Relaxed structures: Pm-3m YAg(110) on Fm-3m Cu(110)

1 cell of YAg(110) on 2 of Cu(110), with [001] along [001]; the film is strained by −1.1% and −1.1% in the plane and +1.1% along its normal. The learned potential PET-MAD placed the film on the substrate, for up to three pairs of terminations. DFT then relaxed up to 6 Å on each side of the interface, with the rest of the substrate held and the rest of the film rigid, and the same atoms of each slab alone.

The interface (5 Ag, 20 Cu and 5 Y atoms), relaxed in r2SCAN+rVV10:
30
Lattice="0 3.5694 0 -5.0479 0 0 0 0 38.4" pbc="T T F"
Cu -3.782 1.783 7.437
Cu -1.258 1.783 7.437
Cu -5.044 3.568 8.572
Cu -2.52 3.568 8.572
Cu -3.781 1.785 9.87
Cu -1.257 1.785 9.87
Cu -5.046 0 11.105
Cu -2.523 0 11.105
Cu -3.786 1.785 12.343
Cu -1.262 1.785 12.343
Cu -2.527 0 13.599
Cu -0.003 0 13.598
Cu -3.793 1.785 14.845
Cu -1.269 1.785 14.854
Cu -2.534 0.001 16.095
Cu -0.009 0.001 16.094
Cu -3.798 1.786 17.378
Cu -1.274 1.786 17.374
Cu -2.518 0.002 18.567
Cu -0.033 0.002 18.565
Y -3.803 1.788 20.453
Ag -1.277 0.004 20.908
Ag -3.812 0.005 23.068
Y -1.287 1.79 23.314
Ag -1.286 0.005 25.826
Y -3.81 1.789 25.826
Y -1.291 1.788 28.379
Ag -3.813 0.008 28.495
Ag -1.293 0.01 30.754
Y -3.815 1.796 31.006

The strained slab of Pm-3m YAg(110) alone (5 Ag and 5 Y atoms), relaxed in r2SCAN+rVV10:
10
Lattice="0 3.5694 0 -5.0479 0 0 0 0 24" pbc="T T F"
Y -3.813 1.794 6.775
Ag -1.289 0.008 7.084
Ag -3.811 0.007 9.309
Y -1.288 1.791 9.46
Ag -1.287 0.005 11.998
Y -3.811 1.79 11.998
Y -1.292 1.789 14.552
Ag -3.814 0.009 14.667
Ag -1.294 0.01 16.927
Y -3.816 1.796 17.178
